Relaxed crystal structures

HfTi2Fe6Si3 (Immm), relaxed in r2SCAN+rVV10:
{"group": "Immm", "cell": {"a": 4.03, "b": 12.102, "c": 5.711}, "sites": [["Hf", "2a", 0, 0, 0], ["Ti", "4g", 0, 0.3329, 0], ["Si", "2c", 0.5, 0.5, 0], ["Si", "4h", 0, 0.3312, 0.5], ["Fe", "4j", 0.5, 0, 0.2594], ["Fe", "8l", 0, 0.1695, 0.2543]]}

Ti2Fe3Si (Immm), relaxed in r2SCAN+rVV10:
{"group": "Immm", "cell": {"a": 4.029, "b": 12.137, "c": 5.721}, "sites": [["Ti", "2a", 0, 0, 0], ["Si", "4g", 0, 0.3346, 0], ["Ti", "2c", 0.5, 0.5, 0], ["Ti", "4h", 0, 0.3281, 0.5], ["Fe", "4j", 0.5, 0, 0.2509], ["Fe", "8l", 0, 0.1666, 0.25]]}

Ti2VFe6AlSi2 (Immm), relaxed in r2SCAN+rVV10:
{"group": "Immm", "cell": {"a": 3.983, "b": 11.961, "c": 5.649}, "sites": [["Al", "2a", 0, 0, 0], ["Si", "4g", 0, 0.3327, 0], ["V", "2c", 0.5, 0.5, 0], ["Ti", "4h", 0, 0.3335, 0.5], ["Fe", "4j", 0.5, 0, 0.2617], ["Fe", "8l", 0, 0.1664, 0.256]]}

Ti2TaFe6AlSi2 (Immm), relaxed in r2SCAN+rVV10:
{"group": "Immm", "cell": {"a": 4.042, "b": 12.108, "c": 5.714}, "sites": [["Al", "2a", 0, 0, 0], ["Si", "4g", 0, 0.3315, 0], ["Ta", "2c", 0.5, 0.5, 0], ["Ti", "4h", 0, 0.333, 0.5], ["Fe", "4j", 0.5, 0, 0.2524], ["Fe", "8l", 0, 0.1694, 0.2514]]}

ZrTiFeNiSb2 (I212121), relaxed in r2SCAN+rVV10:
{"group": "I2_12_12_1", "cell": {"a": 5.98, "b": 5.972, "c": 11.938}, "sites": [["Ti", "4a", 0.7627, 0, 0.25], ["Zr", "4b", 0.25, 0.997, 0], ["Fe", "4c", 0, 0.25, 0.3702], ["Ni", "4c", 0, 0.25, 0.8716], ["Sb", "4a", 0.2502, 0, 0.25], ["Sb", "4b", 0.25, 0.5036, 0]]}

ZrTiFeNiSb2 (R3m), relaxed in r2SCAN+rVV10:
{"group": "R3m", "cell": {"a": 4.218, "c": 20.719}, "sites": [["Sb", "3a", 0, 0, 0.001], ["Fe", "3a", 0, 0, 0.1221], ["Zr", "3a", 0, 0, 0.2446], ["Sb", "3a", 0, 0, 0.4916], ["Ni", "3a", 0, 0, 0.6233], ["Ti", "3a", 0, 0, 0.7498]]}

ZrTiFeNiSb2 (P21/m), relaxed in r2SCAN+rVV10:
{"group": "P2_1/m", "cell": {"a": 6.829, "b": 4.164, "c": 7.352, "beta": 91.8}, "sites": [["Zr", "2e", 0.0192, 0.25, 0.7044], ["Ti", "2e", 0.488, 0.25, 0.7636], ["Ni", "2e", 0.1123, 0.25, 0.0651], ["Fe", "2e", 0.6441, 0.25, 0.421], ["Sb", "2e", 0.7405, 0.25, 0.0788], ["Sb", "2e", 0.2677, 0.25, 0.3866]]}
